Relaxed crystal structures

CaMgFeTe3 (P4mm), relaxed in r2SCAN:
{"group": "P4mm", "cell": {"a": 4.005, "c": 10.734}, "sites": [["Ca", "1a", 0, 0, 0], ["Mg", "1b", 0.5, 0.5, 0.374], ["Fe", "1a", 0, 0, 0.6771], ["Te", "1a", 0, 0, 0.4329], ["Te", "1b", 0.5, 0.5, 0.115], ["Te", "1b", 0.5, 0.5, 0.7426]]}

CaMgFeTe3 (Pmc21), relaxed in r2SCAN:
{"group": "Pmc2_1", "cell": {"a": 4.515, "b": 7.698, "c": 21.722}, "sites": [["Ca", "2b", 0.5, -0.072, 0.0004], ["Ca", "2a", 0, 0.4251, 0], ["Te", "2a", 0, 0.0919, 0.0859], ["Te", "2b", 0.5, 0.5916, 0.0841], ["Mg", "2a", 0, 0.7529, 0.1337], ["Mg", "2a", 0, 0.1573, 0.2154], ["Te", "2a", 0, 0.8084, 0.2594], ["Te", "2b", 0.5, 0.3398, 0.2511], ["Fe", "2b", 0.5, 0.6565, 0.2991], ["Fe", "2b", 0.5, 0.4091, 0.3704], ["Te", "2a", 0, 0.2492, 0.4111], ["Te", "2b", 0.5, 0.7306, 0.417]]}

CaMg2Te3 (Pnma), relaxed in r2SCAN:
{"group": "Pnma", "cell": {"a": 22.217, "b": 4.544, "c": 7.931}, "sites": [["Ca", "4c", 0.0012, 0.25, 0.2428], ["Mg", "4c", 0.2921, 0.25, 0.5262], ["Mg", "4c", 0.3721, 0.25, 0.9211], ["Te", "4c", 0.0809, 0.25, 0.5815], ["Te", "4c", 0.2492, 0.25, 0.8615], ["Te", "4c", 0.4169, 0.25, 0.586]]}

CaMgFeTe3 (P1), relaxed in r2SCAN:
{"group": "P1", "cell": {"a": 8.678, "b": 8.679, "c": 23.62, "alpha": 96.56, "beta": 90.25, "gamma": 90.04}, "sites": [["Ca", "1a", 0, 0, 0], ["Ca", "1a", 0.0001, 0.5002, 0.0001], ["Ca", "1a", 0.2524, 0.7918, 0.1334], ["Ca", "1a", 0.2527, 0.2914, 0.1328], ["Ca", "1a", 0.4979, 0.9186, 0.7371], ["Ca", "1a", 0.4985, 0.418, 0.7346], ["Ca", "1a", 0.4997, 0.584, 0.2669], ["Ca", "1a", 0.5047, 0.0815, 0.2651], ["Ca", "1a", 0.7481, 0.2089, 0.8672], ["Ca", "1a", 0.7487, 0.7082, 0.8665], ["Mg", "1a", 0.0023, 0.0787, 0.2523], ["Mg", "1a", 0.004, 0.5792, 0.2527], ["Mg", "1a", 0.2526, 0.2083, 0.8631], ["Mg", "1a", 0.2536, 0.7075, 0.8642], ["Mg", "1a", 0.5009, 0.0002, 0.0008], ["Mg", "1a", 0.5008, 0.5004, 0.0007], ["Mg", "1a", 0.7474, 0.293, 0.1374], ["Mg", "1a", 0.7482, 0.792, 0.1377], ["Mg", "1a", 0.9972, 0.4208, 0.7472], ["Mg", "1a", 0.9978, 0.9213, 0.7475], ["Fe", "1a", 0.0196, 0.3978, 0.5034], ["Fe", "1a", 0.1033, 0.0783, 0.5001], ["Fe", "1a", 0.2319, 0.771, 0.4918], ["Fe", "1a", 0.3117, 0.4975, 0.4989], ["Fe", "1a", 0.421, 0.1878, 0.5008], ["Fe", "1a", 0.5048, 0.8716, 0.4921], ["Fe", "1a", 0.5937, 0.5991, 0.5026], ["Fe", "1a", 0.7107, 0.2824, 0.503], ["Fe", "1a", 0.8178, 0.9967, 0.4994], ["Fe", "1a", 0.9136, 0.708, 0.5036], ["Te", "1a", 0.0134, 0.459, 0.8677], ["Te", "1a", 0.0136, 0.959, 0.8677], ["Te", "1a", 0.0196, 0.8586, 0.4229], ["Te", "1a", 0.1109, 0.6271, 0.5747], ["Te", "1a", 0.2105, 0.2622, 0.4303], ["Te", "1a", 0.2304, 0.1689, 0.7353], ["Te", "1a", 0.2343, 0.3338, 0.2683], ["Te", "1a", 0.2346, 0.6689, 0.7365], ["Te", "1a", 0.235, 0.8375, 0.2692], ["Te", "1a", 0.2651, 0.249, 0.9964], ["Te", "1a", 0.265, 0.749, 0.9967], ["Te", "1a", 0.3152, 0.0023, 0.5691], ["Te", "1a", 0.4185, 0.6438, 0.413], ["Te", "1a", 0.4864, 0.9597, 0.87], ["Te", "1a", 0.4866, 0.4592, 0.869], ["Te", "1a", 0.5076, 0.4132, 0.5762], ["Te", "1a", 0.515, 0.0404, 0.1306], ["Te", "1a", 0.5146, 0.5412, 0.1311], ["Te", "1a", 0.6115, 0.0608, 0.4231], ["Te", "1a", 0.7046, 0.8246, 0.5729], ["Te", "1a", 0.7357, 0.2513, 0.0033], ["Te", "1a", 0.7356, 0.7507, 0.0028], ["Te", "1a", 0.7629, 0.1642, 0.7305], ["Te", "1a", 0.7678, 0.3319, 0.2645], ["Te", "1a", 0.7682, 0.6647, 0.7291], ["Te", "1a", 0.7698, 0.8304, 0.265], ["Te", "1a", 0.8116, 0.473, 0.4328], ["Te", "1a", 0.9217, 0.2213, 0.5764], ["Te", "1a", 0.9865, 0.041, 0.1319], ["Te", "1a", 0.9873, 0.541, 0.1321]]}

CaMgFeTe3 (P21/m), relaxed in r2SCAN:
{"group": "P2_1/m", "cell": {"a": 8.567, "b": 4.257, "c": 56.72, "beta": 90.56}, "sites": [["Fe", "2e", 0.397, 0.25, 0.0004], ["Fe", "2e", 0.8971, 0.25, 0.0004], ["Te", "2e", 0.1481, 0.25, 0.0282], ["Te", "2e", 0.6481, 0.25, 0.0282], ["Te", "2e", 0.3999, 0.75, 0.0822], ["Te", "2e", 0.8991, 0.75, 0.0823], ["Fe", "2e", 0.3597, 0.25, 0.1108], ["Fe", "2e", 0.8558, 0.25, 0.1109], ["Fe", "2e", 0.1527, 0.75, 0.1099], ["Fe", "2e", 0.6517, 0.75, 0.1102], ["Te", "2e", 0.1107, 0.25, 0.1383], ["Te", "2e", 0.61, 0.25, 0.1388], ["Ca", "2e", 0.11, 0.25, 0.1978], ["Mg", "2e", 0.6096, 0.25, 0.2014], ["Te", "2e", 0.3769, 0.75, 0.1947], ["Te", "2e", 0.8436, 0.75, 0.1962], ["Ca", "2e", 0.363, 0.75, 0.2513], ["Mg", "2e", 0.8649, 0.75, 0.2491], ["Te", "2e", 0.6285, 0.25, 0.2522], ["Te", "2e", 0.0987, 0.25, 0.2531], ["Ca", "2e", 0.6159, 0.25, 0.3079], ["Mg", "2e", 0.1138, 0.25, 0.3076], ["Te", "2e", 0.8797, 0.75, 0.306], ["Te", "2e", 0.3507, 0.75, 0.3079], ["Ca", "2e", 0.8691, 0.75, 0.3621], ["Mg", "2e", 0.3685, 0.75, 0.3621], ["Te", "2e", 0.1334, 0.25, 0.3613], ["Te", "2e", 0.6042, 0.25, 0.3637], ["Ca", "2e", 0.121, 0.25, 0.4175], ["Mg", "2e", 0.6209, 0.25, 0.4175], ["Te", "2e", 0.3852, 0.75, 0.4164], ["Te", "2e", 0.8567, 0.75, 0.4184], ["Ca", "2e", 0.3737, 0.75, 0.4724], ["Mg", "2e", 0.8739, 0.75, 0.4724], ["Te", "2e", 0.6381, 0.25, 0.4714], ["Te", "2e", 0.1094, 0.25, 0.4736]]}

CaMgFeTe3 (Cm), relaxed in r2SCAN:
{"group": "Im", "cell": {"a": 6.462, "b": 4.361, "c": 171.504, "beta": 90.02}, "sites": [["Te", "2a", 0, 0, 0], ["Fe", "2a", 0.2641, 0.5, 0.0008], ["Te", "2a", 0.5392, 0.5, 0.0119], ["Fe", "2a", 0.2876, 0, 0.0106], ["Te", "2a", 0.0457, 0, 0.0228], ["Fe", "2a", 0.2968, 0.5, 0.0241], ["Te", "2a", 0.5783, 0.5, 0.035], ["Fe", "2a", 0.3255, 0, 0.0337], ["Te", "2a", 0.0771, 0, 0.0457], ["Fe", "2a", 0.3286, 0.5, 0.0469], ["Te", "2a", 0.6057, 0.5, 0.058], ["Fe", "2a", 0.3634, 0, 0.0565], ["Te", "2a", 0.1212, 0, 0.0687], ["Fe", "2a", 0.356, 0.5, 0.0706], ["Te", "2a", 0.6691, 0.5, 0.0801], ["Fe", "2a", 0.4031, 0, 0.0801], ["Te", "2a", 0.1206, 0, 0.0915], ["Fe", "2a", 0.3559, 0.5, 0.0897], ["Te", "2a", 0.6045, 0.5, 0.1022], ["Fe", "2a", 0.3612, 0, 0.1038], ["Te", "2a", 0.0741, 0, 0.1144], ["Fe", "2a", 0.3277, 0.5, 0.1133], ["Te", "2a", 0.571, 0.5, 0.1255], ["Fe", "2a", 0.3186, 0, 0.1264], ["Te", "2a", 0.0436, 0, 0.1375], ["Fe", "2a", 0.2857, 0.5, 0.1364], ["Te", "2a", 0.5148, 0.5, 0.1496], ["Mg", "2a", 0.7759, 0, 0.1504], ["Te", "2a", 0.0181, 0, 0.1637], ["Mg", "2a", 0.2807, 0.5, 0.1633], ["Te", "2a", 0.5162, 0.5, 0.177], ["Mg", "2a", 0.7787, 0, 0.1772], ["Te", "2a", 0.0172, 0, 0.1907], ["Mg", "2a", 0.2796, 0.5, 0.1906], ["Te", "2a", 0.5166, 0.5, 0.2042], ["Mg", "2a", 0.7791, 0, 0.2043], ["Te", "2a", 0.017, 0, 0.2178], ["Mg", "2a", 0.2794, 0.5, 0.2178], ["Te", "2a", 0.5167, 0.5, 0.2314], ["Mg", "2a", 0.7792, 0, 0.2314], ["Te", "2a", 0.017, 0, 0.2449], ["Mg", "2a", 0.2794, 0.5, 0.2449], ["Te", "2a", 0.5166, 0.5, 0.2585], ["Mg", "2a", 0.7791, 0, 0.2584], ["Te", "2a", 0.0172, 0, 0.272], ["Mg", "2a", 0.2796, 0.5, 0.2721], ["Te", "2a", 0.5161, 0.5, 0.2857], ["Mg", "2a", 0.7781, 0, 0.2855], ["Te", "2a", 0.02, 0, 0.2989], ["Mg", "2a", 0.2824, 0.5, 0.2994], ["Te", "2a", 0.5054, 0.5, 0.3133], ["Mg", "2a", 0.7867, 0, 0.3123], ["Te", "2a", 0.9451, 0, 0.3272], ["Ca", "2a", 0.4321, 0, 0.3274], ["Te", "2a", 0.4365, 0.5, 0.3405], ["Ca", "2a", 0.9353, 0.5, 0.3402], ["Te", "2a", 0.9367, 0, 0.3537], ["Ca", "2a", 0.4366, 0, 0.3538], ["Te", "2a", 0.4367, 0.5, 0.367], ["Ca", "2a", 0.9367, 0.5, 0.367], ["Te", "2a", 0.9368, 0, 0.3803], ["Ca", "2a", 0.4368, 0, 0.3803], ["Te", "2a", 0.4369, 0.5, 0.3936], ["Ca", "2a", 0.9369, 0.5, 0.3936], ["Te", "2a", 0.9369, 0, 0.407], ["Ca", "2a", 0.4369, 0, 0.4069], ["Te", "2a", 0.437, 0.5, 0.4203], ["Ca", "2a", 0.937, 0.5, 0.4203], ["Te", "2a", 0.9371, 0, 0.4336], ["Ca", "2a", 0.4371, 0, 0.4335], ["Te", "2a", 0.4372, 0.5, 0.4468], ["Ca", "2a", 0.9372, 0.5, 0.447], ["Te", "2a", 0.9374, 0, 0.4603], ["Ca", "2a", 0.4373, 0, 0.4601], ["Te", "2a", 0.437, 0.5, 0.4734], ["Ca", "2a", 0.9359, 0.5, 0.4738], ["Te", "2a", 0.9473, 0, 0.487], ["Ca", "2a", 0.4382, 0, 0.4863]]}

CaMgFeTe3 (P21/m), relaxed in r2SCAN:
{"group": "P2_1/m", "cell": {"a": 6.456, "b": 4.363, "c": 66.046, "beta": 91.63}, "sites": [["Fe", "2e", -0.002, 0.25, 0.0197], ["Te", "2e", 0.7704, 0.75, 0.0137], ["Fe", "2e", 0.0549, 0.75, 0.0439], ["Te", "2e", 0.3216, 0.25, 0.0441], ["Fe", "2e", 0.0123, 0.25, 0.0686], ["Te", "2e", 0.778, 0.75, 0.0731], ["Fe", "2e", 0.024, 0.75, 0.1049], ["Te", "2e", 0.2651, 0.25, 0.102], ["Fe", "2e", -0.0085, 0.25, 0.1309], ["Te", "2e", 0.7502, 0.75, 0.1333], ["Mg", "2e", 0.4938, 0.75, 0.1669], ["Te", "2e", 0.2316, 0.25, 0.1652], ["Mg", "2e", 0.0085, 0.25, 0.2009], ["Te", "2e", 0.746, 0.75, 0.2016], ["Mg", "2e", 0.5153, 0.75, 0.2365], ["Te", "2e", 0.2532, 0.25, 0.2366], ["Mg", "2e", 0.0311, 0.25, 0.2724], ["Te", "2e", 0.7682, 0.75, 0.2713], ["Mg", "2e", 0.5444, 0.75, 0.3061], ["Te", "2e", 0.2637, 0.25, 0.3084], ["Ca", "2e", 0.2009, 0.75, 0.3453], ["Te", "2e", 0.7135, 0.75, 0.3447], ["Ca", "2e", 0.7134, 0.25, 0.3785], ["Te", "2e", 0.2148, 0.25, 0.3791], ["Ca", "2e", 0.2249, 0.75, 0.4138], ["Te", "2e", 0.7249, 0.75, 0.4134], ["Ca", "2e", 0.7349, 0.25, 0.448], ["Te", "2e", 0.235, 0.25, 0.4482], ["Ca", "2e", 0.245, 0.75, 0.4828], ["Te", "2e", 0.745, 0.75, 0.4826]]}

CaMgFeTe3 (P-1), relaxed in r2SCAN:
{"group": "P-1", "cell": {"a": 6.438, "b": 4.383, "c": 66.295, "alpha": 89.71, "beta": 88.83, "gamma": 90.21}, "sites": [["Fe", "2i", 0.5144, 0.2103, 0.0141], ["Fe", "2i", 0.4787, 0.7734, 0.0434], ["Fe", "2i", 0.4926, 0.2897, 0.0761], ["Fe", "2i", 0.4585, 0.8504, 0.1049], ["Fe", "2i", 0.4874, 0.2729, 0.133], ["Mg", "2i", 0.9811, 0.7768, 0.1684], ["Mg", "2i", 0.4667, 0.2726, 0.2024], ["Mg", "2i", 0.9632, 0.7705, 0.2377], ["Mg", "2i", 0.4505, 0.2681, 0.2735], ["Mg", "2i", 0.9399, 0.7651, 0.307], ["Ca", "2i", 0.2862, 0.7627, 0.3461], ["Ca", "2i", 0.7766, 0.2595, 0.3791], ["Ca", "2i", 0.268, 0.757, 0.4142], ["Ca", "2i", 0.7608, 0.2541, 0.4483], ["Ca", "2i", 0.2536, 0.7514, 0.4829], ["Te", "2i", 0.7582, 0.7094, 0.0146], ["Te", "2i", 0.2484, 0.2712, 0.0446], ["Te", "2i", 0.7243, 0.791, 0.0746], ["Te", "2i", 0.212, 0.3495, 0.1047], ["Te", "2i", 0.7142, 0.7773, 0.1349], ["Te", "2i", 0.242, 0.2775, 0.1667], ["Te", "2i", 0.7293, 0.7738, 0.2029], ["Te", "2i", 0.2245, 0.2716, 0.2379], ["Te", "2i", 0.7125, 0.7693, 0.2724], ["Te", "2i", 0.2204, 0.266, 0.3094], ["Te", "2i", 0.7741, 0.7619, 0.3456], ["Te", "2i", 0.2753, 0.2598, 0.3798], ["Te", "2i", 0.768, 0.7568, 0.4139], ["Te", "2i", 0.2608, 0.2542, 0.4485], ["Te", "2i", 0.7536, 0.7514, 0.4827]]}

FeTe (P2/c), relaxed in r2SCAN:
{"group": "P2/c", "cell": {"a": 7.56, "b": 4.114, "c": 6.947, "beta": 91.71}, "sites": [["Fe", "4g", 0.0948, 0.227, 0.4098], ["Te", "4g", 0.2547, 0.2716, 0.0747]]}

CaMgFeTe3 (Pm), relaxed in r2SCAN:
{"group": "Pm", "cell": {"a": 7.504, "b": 4.354, "c": 10.826, "beta": 79.92}, "sites": [["Te", "1a", 0, 0, 0], ["Te", "1b", 0.4993, 0.5, -0.0129], ["Ca", "1b", 0.1236, 0.5, 0.173], ["Ca", "1a", 0.6184, 0, 0.1714], ["Te", "1a", 0.243, 0, 0.3536], ["Te", "1b", 0.7401, 0.5, 0.3544], ["Mg", "1a", 0.8766, 0, 0.499], ["Mg", "1b", 0.358, 0.5, 0.5166], ["Te", "1b", 0.9867, 0.5, 0.6717], ["Te", "1a", 0.4838, 0, 0.6601], ["Fe", "1a", 0.1345, 0, 0.7593], ["Fe", "1a", 0.3489, 0, 0.9026]]}

CaMgFeTe3 (Cc), relaxed in r2SCAN:
{"group": "Cc", "cell": {"a": 14.173, "b": 8.144, "c": 7.26, "beta": 89.4}, "sites": [["Ca", "4a", 0, 0.3197, 0], ["Mg", "4a", 0.1751, 0.8345, 0.0191], ["Fe", "4a", 0.8358, 0.837, 0.0199], ["Te", "4a", 0.9998, 0.3061, 0.4317], ["Te", "4a", 0.1901, 0.8399, 0.4015], ["Te", "4a", 0.8208, 0.8635, 0.3813]]}

CaMg2Te3 (Cmc21), relaxed in r2SCAN:
{"group": "Cmc2_1", "cell": {"a": 14.326, "b": 8.295, "c": 7.441}, "sites": [["Ca", "4a", 0, 0.1739, 0], ["Mg", "8b", 0.1696, 0.3353, 0.4849], ["Te", "4a", 0, 0.1896, 0.5831], ["Te", "8b", 0.1801, 0.3476, 0.1104]]}

CaMgFeTe3 (P21/m), relaxed in r2SCAN:
{"group": "P2_1/m", "cell": {"a": 8.017, "b": 4.447, "c": 31.103, "beta": 88}, "sites": [["Ca", "2e", 0.0961, 0.25, 0.3823], ["Ca", "2e", 0.3888, 0.25, 0.6183], ["Ca", "2e", 0.7468, 0.25, 0.5003], ["Mg", "2e", 0.4647, 0.25, 0.2924], ["Mg", "2e", 0.8268, 0.25, 0.2295], ["Mg", "2e", 0.721, 0.25, 0.7808], ["Fe", "2e", 0.377, 0.25, 0.9573], ["Fe", "2e", 0.433, 0.25, 0.0517], ["Fe", "2e", 0.6377, 0.25, 0.9939], ["Te", "2e", 0.0721, 0.25, 0.5582], ["Te", "2e", 0.1404, 0.25, 0.0172], ["Te", "2e", 0.0359, 0.25, 0.8077], ["Te", "2e", 0.482, 0.25, 0.2048], ["Te", "2e", 0.4255, 0.25, 0.4402], ["Te", "2e", 0.6525, 0.25, 0.9063], ["Te", "2e", 0.7823, 0.25, 0.3235], ["Te", "2e", 0.7486, 0.25, 0.0767], ["Te", "2e", 0.7229, 0.25, 0.6781]]}
